Relaxed crystal structures

NiGeTeO6 (P-31c), relaxed in r2SCAN+U:
{"group": "P-31c", "cell": {"a": 4.97, "c": 8.908}, "sites": [["Ni", "2b", 0, 0, 0], ["Ge", "2c", "1/3", "2/3", 0.25], ["Te", "2d", "2/3", "1/3", 0.25], ["O", "12i", 0.005, 0.3579, 0.1335]]}

Ni8Ge8Te7SeO48 (P312), relaxed in r2SCAN+U:
{"group": "P312", "cell": {"a": 9.898, "c": 8.91}, "sites": [["Se", "1a", 0, 0, 0], ["Te", "3j", 0.5005, 0.4995, 0], ["Ge", "3j", 0.8369, 0.1631, 0], ["Ge", "1c", "1/3", "2/3", 0], ["Ge", "1b", 0, 0, 0.5], ["Ge", "3k", 0.4998, 0.5002, 0.5], ["Te", "3k", 0.8332, 0.1668, 0.5], ["Te", "1d", "1/3", "2/3", 0.5], ["Ni", "6l", 0.1639, 0.3309, 0.2488], ["Ni", "2i", "2/3", "1/3", 0.2493], ["O", "6l", 0.8524, 0.8424, 0.8873], ["O", "6l", 0.3427, 0.8313, 0.8836], ["O", "6l", 0.844, 0.3284, 0.8835], ["O", "6l", 0.3417, 0.3299, 0.8836], ["O", "6l", 0.1643, 0.1543, 0.6167], ["O", "6l", 0.6638, 0.1544, 0.6167], ["O", "6l", 0.1641, 0.6548, 0.6167], ["O", "6l", 0.6646, 0.6551, 0.617]]}

Ni8CrGe8Te7O48 (P312), relaxed in r2SCAN+U:
{"group": "P312", "cell": {"a": 9.904, "c": 8.878}, "sites": [["Cr", "1a", 0, 0, 0], ["Te", "3j", 0.5006, 0.4994, 0], ["Ge", "3j", 0.8371, 0.1629, 0], ["Ge", "1c", "1/3", "2/3", 0], ["Ge", "1b", 0, 0, 0.5], ["Ge", "3k", 0.4996, 0.5004, 0.5], ["Te", "3k", 0.8331, 0.1669, 0.5], ["Te", "1d", "1/3", "2/3", 0.5], ["Ni", "6l", 0.1659, 0.3295, 0.2481], ["Ni", "2i", "2/3", "1/3", 0.2486], ["O", "6l", 0.8517, 0.8397, 0.886], ["O", "6l", 0.3432, 0.8315, 0.8832], ["O", "6l", 0.8432, 0.3292, 0.8836], ["O", "6l", 0.3393, 0.3293, 0.8847], ["O", "6l", 0.1641, 0.1537, 0.6175], ["O", "6l", 0.6637, 0.1542, 0.6171], ["O", "6l", 0.1642, 0.6552, 0.617], ["O", "6l", 0.6646, 0.655, 0.617]]}

Ni7FeGe8Te8O48 (P-3), relaxed in r2SCAN+U:
{"group": "P-3", "cell": {"a": 9.947, "c": 8.941}, "sites": [["Fe", "1a", 0, 0, 0], ["Ni", "1b", 0, 0, 0.5], ["Ni", "3e", 0.5, 0, 0], ["Ni", "3f", 0.5, 0, 0.5], ["Ge", "6g", 0.1668, 0.3338, 0.2513], ["Ge", "2d", "1/3", "2/3", 0.7502], ["Te", "6g", 0.334, 0.1668, 0.2515], ["Te", "2d", "1/3", "2/3", 0.2498], ["O", "6g", 0.0026, 0.1809, 0.136], ["O", "6g", 0.5025, 0.179, 0.1343], ["O", "6g", 0.0022, 0.6794, 0.1346], ["O", "6g", 0.5024, 0.6789, 0.1341], ["O", "6g", 0.1765, 0.1789, 0.3669], ["O", "6g", 0.6762, 0.1792, 0.3668], ["O", "6g", 0.1767, 0.6789, 0.3665], ["O", "6g", 0.6758, 0.6782, 0.3677]]}

Ni8CrGe7Te8O48 (P312), relaxed in r2SCAN+U:
{"group": "P312", "cell": {"a": 9.948, "c": 8.896}, "sites": [["Te", "1a", 0, 0, 0], ["Te", "3j", 0.5, 0.5, 0], ["Ge", "3j", 0.8333, 0.1667, 0], ["Ge", "1c", "1/3", "2/3", 0], ["Cr", "1b", 0, 0, 0.5], ["Ge", "3k", 0.5, 0.5, 0.5], ["Te", "3k", 0.8332, 0.1668, 0.5], ["Te", "1d", "1/3", "2/3", 0.5], ["Ni", "6l", 0.1665, 0.334, 0.2501], ["Ni", "2i", "2/3", "1/3", 0.2502], ["O", "6l", 0.8434, 0.8309, 0.8831], ["O", "6l", 0.3432, 0.8308, 0.8835], ["O", "6l", 0.8431, 0.3308, 0.8835], ["O", "6l", 0.3431, 0.3309, 0.8836], ["O", "6l", 0.1655, 0.1574, 0.6161], ["O", "6l", 0.664, 0.1546, 0.6164], ["O", "6l", 0.1642, 0.6541, 0.6166], ["O", "6l", 0.6642, 0.6546, 0.6165]]}

Ni8CrGe7Te8O48 (C2), relaxed in r2SCAN+U:
{"group": "C2", "cell": {"a": 9.964, "b": 17.2, "c": 8.897, "beta": 89.94}, "sites": [["Te", "2a", 0, 0, 0], ["Te", "2a", 0, 0.5, 0], ["Te", "4c", 0.2499, 0.2499, 0.0002], ["Ge", "2a", 0, 0.1667, 0], ["Ge", "2a", 0, 0.6667, 0], ["Ge", "4c", 0.2501, 0.9168, 0.0002], ["Cr", "2b", 0, 0.9968, 0.5], ["Ge", "2b", 0, 0.5009, 0.5], ["Ge", "4c", 0.2494, 0.2502, 0.5008], ["Te", "2b", 0, 0.1662, 0.5], ["Te", "2b", 0, 0.6676, 0.5], ["Te", "4c", 0.2523, 0.9174, 0.5028], ["Ni", "4c", 0.2497, 0.0839, 0.2514], ["Ni", "4c", 0.4999, 0.3332, 0.2483], ["Ni", "4c", 0.2497, 0.5832, 0.2505], ["Ni", "4c", 0.4995, 0.8333, 0.25], ["O", "4c", 0.8375, 0.9937, 0.8826], ["O", "4c", 0.0871, 0.244, 0.8838], ["O", "4c", 0.8371, 0.494, 0.884], ["O", "4c", 0.0871, 0.744, 0.8836], ["O", "4c", 0.0908, 0.9214, 0.8838], ["O", "4c", 0.3408, 0.1716, 0.8837], ["O", "4c", 0.0908, 0.4214, 0.8835], ["O", "4c", 0.3409, 0.6716, 0.8834], ["O", "4c", 0.0723, 0.0846, 0.8833], ["O", "4c", 0.3223, 0.3346, 0.8834], ["O", "4c", 0.0723, 0.5846, 0.8833], ["O", "4c", 0.322, 0.8347, 0.8832], ["O", "4c", 0.1632, 0.9947, 0.6191], ["O", "4c", 0.4092, 0.2458, 0.617], ["O", "4c", 0.1589, 0.4956, 0.6162], ["O", "4c", 0.4093, 0.7455, 0.6158], ["O", "4c", 0.9254, 0.0827, 0.6152], ["O", "4c", 0.1778, 0.3329, 0.6162], ["O", "4c", 0.928, 0.5828, 0.6167], ["O", "4c", 0.1765, 0.8324, 0.6155], ["O", "4c", 0.913, 0.9235, 0.6164], ["O", "4c", 0.1628, 0.1731, 0.6173], ["O", "4c", 0.9152, 0.4229, 0.6173], ["O", "4c", 0.1628, 0.6734, 0.616]]}

Ni8CoGe7Te8O48 (P312), relaxed in r2SCAN+U:
{"group": "P312", "cell": {"a": 9.93, "c": 8.895}, "sites": [["Te", "1a", 0, 0, 0], ["Te", "3j", 0.5, 0.5, 0], ["Ge", "3j", 0.8333, 0.1667, 0], ["Ge", "1c", "1/3", "2/3", 0], ["Co", "1b", 0, 0, 0.5], ["Ge", "3k", 0.5002, 0.4998, 0.5], ["Te", "3k", 0.8346, 0.1654, 0.5], ["Te", "1d", "1/3", "2/3", 0.5], ["Ni", "6l", 0.1674, 0.3334, 0.2509], ["Ni", "2i", "2/3", "1/3", 0.2503], ["O", "6l", 0.8433, 0.8308, 0.8831], ["O", "6l", 0.343, 0.8308, 0.8834], ["O", "6l", 0.843, 0.3309, 0.8834], ["O", "6l", 0.3428, 0.3307, 0.8834], ["O", "6l", 0.1616, 0.155, 0.6151], ["O", "6l", 0.6652, 0.1541, 0.6164], ["O", "6l", 0.1641, 0.6544, 0.6165], ["O", "6l", 0.6642, 0.6544, 0.6171]]}

Ni8AlGe7Te8O48 (P312), relaxed in r2SCAN+U:
{"group": "P312", "cell": {"a": 9.941, "c": 8.867}, "sites": [["Ni", "2g", 0, 0, 0.2477], ["Ni", "6l", 0.0015, 0.4993, 0.7527], ["Al", "1c", "1/3", "2/3", 0], ["Ge", "1f", "2/3", "1/3", 0.5], ["Ge", "3j", 0.834, 0.166, 0], ["Ge", "3k", 0.1663, 0.8337, 0.5], ["Te", "1d", "1/3", "2/3", 0.5], ["Te", "1e", "2/3", "1/3", 0], ["Te", "3j", 0.1682, 0.8318, 0], ["Te", "3k", 0.8331, 0.1669, 0.5], ["O", "6l", 0.0023, 0.1787, 0.3831], ["O", "6l", 0.0027, 0.324, 0.6165], ["O", "6l", 0.1765, 0.4976, 0.3829], ["O", "6l", 0.1765, 0.5025, 0.8842], ["O", "6l", 0.1785, 0.0018, 0.8839], ["O", "6l", 0.3245, 0.0026, 0.1171], ["O", "6l", 0.4973, 0.1763, 0.8834], ["O", "6l", 0.5026, 0.1786, 0.3831]]}

Ni8CrGe7Te8O48 (P1), relaxed in r2SCAN+U:
{"group": "P1", "cell": {"a": 9.922, "b": 9.959, "c": 8.875, "alpha": 90.19, "beta": 89.96, "gamma": 120.12}, "sites": [["Ni", "1a", 0, 0, 0.5], ["Ge", "1a", 0.5002, 0.0023, 0.5004], ["Ge", "1a", -0.0048, 0.4987, 0.5005], ["Ge", "1a", 0.5003, 0.501, 0.5001], ["Ge", "1a", 0.3336, 0.1683, 0.001], ["Ge", "1a", 0.8319, 0.1663, 0.0006], ["Ge", "1a", 0.3325, 0.6684, 0.0004], ["Ge", "1a", 0.8327, 0.6677, 0.0006], ["Te", "1a", -0.0023, 0.0005, 0.0016], ["Te", "1a", 0.4988, 0.0008, 0.0007], ["Te", "1a", -0.0004, 0.5018, 0.0012], ["Te", "1a", 0.4992, 0.5001, 0.0007], ["Te", "1a", 0.3272, 0.1637, 0.4994], ["Te", "1a", 0.8359, 0.167, 0.4963], ["Te", "1a", 0.3337, 0.6676, 0.4997], ["Te", "1a", 0.8359, 0.6716, 0.505], ["Cr", "1a", 0.164, 0.3352, 0.2524], ["Ni", "1a", 0.6659, 0.3354, 0.2538], ["Ni", "1a", 0.1646, 0.8334, 0.2539], ["Ni", "1a", 0.6673, 0.8341, 0.2538], ["Ni", "1a", 0.1646, 0.3329, 0.7471], ["Ni", "1a", 0.6654, 0.3326, 0.7471], ["Ni", "1a", 0.1648, 0.8322, 0.7478], ["Ni", "1a", 0.6676, 0.8358, 0.7467], ["O", "1a", 0.8408, 0.8313, 0.8853], ["O", "1a", 0.3415, 0.8313, 0.8838], ["O", "1a", 0.8437, 0.3308, 0.8864], ["O", "1a", 0.3418, 0.3311, 0.8842], ["O", "1a", 0.1685, 0.0154, 0.8869], ["O", "1a", 0.6679, 0.0128, 0.8834], ["O", "1a", 0.1683, 0.5131, 0.8842], ["O", "1a", 0.6681, 0.5121, 0.8841], ["O", "1a", 0.9865, 0.1573, 0.8848], ["O", "1a", 0.4874, 0.1579, 0.8841], ["O", "1a", 0.9871, 0.6571, 0.8849], ["O", "1a", 0.4854, 0.656, 0.8861], ["O", "1a", 0.1676, 0.1634, 0.12], ["O", "1a", 0.6691, 0.1583, 0.1174], ["O", "1a", 0.1689, 0.658, 0.1186], ["O", "1a", 0.6676, 0.6568, 0.1182], ["O", "1a", 0.9871, 0.8326, 0.1178], ["O", "1a", 0.4868, 0.8316, 0.1172], ["O", "1a", 0.9926, 0.3332, 0.1191], ["O", "1a", 0.4868, 0.3321, 0.1182], ["O", "1a", 0.8412, 0.0131, 0.1181], ["O", "1a", 0.3419, 0.0139, 0.1175], ["O", "1a", 0.8424, 0.5129, 0.1179], ["O", "1a", 0.3379, 0.5086, 0.1191], ["O", "1a", 0.1625, 0.1566, 0.6164], ["O", "1a", 0.6653, 0.1557, 0.6149], ["O", "1a", 0.1631, 0.6517, 0.6148], ["O", "1a", 0.6615, 0.6545, 0.6193], ["O", "1a", 0.8444, 0.0119, 0.6138], ["O", "1a", 0.3451, 0.0104, 0.6173], ["O", "1a", 0.8415, 0.5069, 0.617], ["O", "1a", 0.3445, 0.5104, 0.6158], ["O", "1a", 0.9901, 0.8274, 0.6259], ["O", "1a", 0.49, 0.8369, 0.6166], ["O", "1a", 0.9897, 0.3375, 0.6163], ["O", "1a", 0.4858, 0.3352, 0.6139], ["O", "1a", 0.8437, 0.8355, 0.3853], ["O", "1a", 0.3445, 0.8353, 0.3836], ["O", "1a", 0.8427, 0.3364, 0.3829], ["O", "1a", 0.3384, 0.336, 0.3804], ["O", "1a", 0.9967, 0.1715, 0.3736], ["O", "1a", 0.4878, 0.1554, 0.3833], ["O", "1a", 0.9891, 0.6529, 0.384], ["O", "1a", 0.4896, 0.6545, 0.3825], ["O", "1a", 0.1628, 0.0067, 0.382], ["O", "1a", 0.6629, 0.0104, 0.381], ["O", "1a", 0.1637, 0.506, 0.3802], ["O", "1a", 0.6642, 0.512, 0.3855]]}
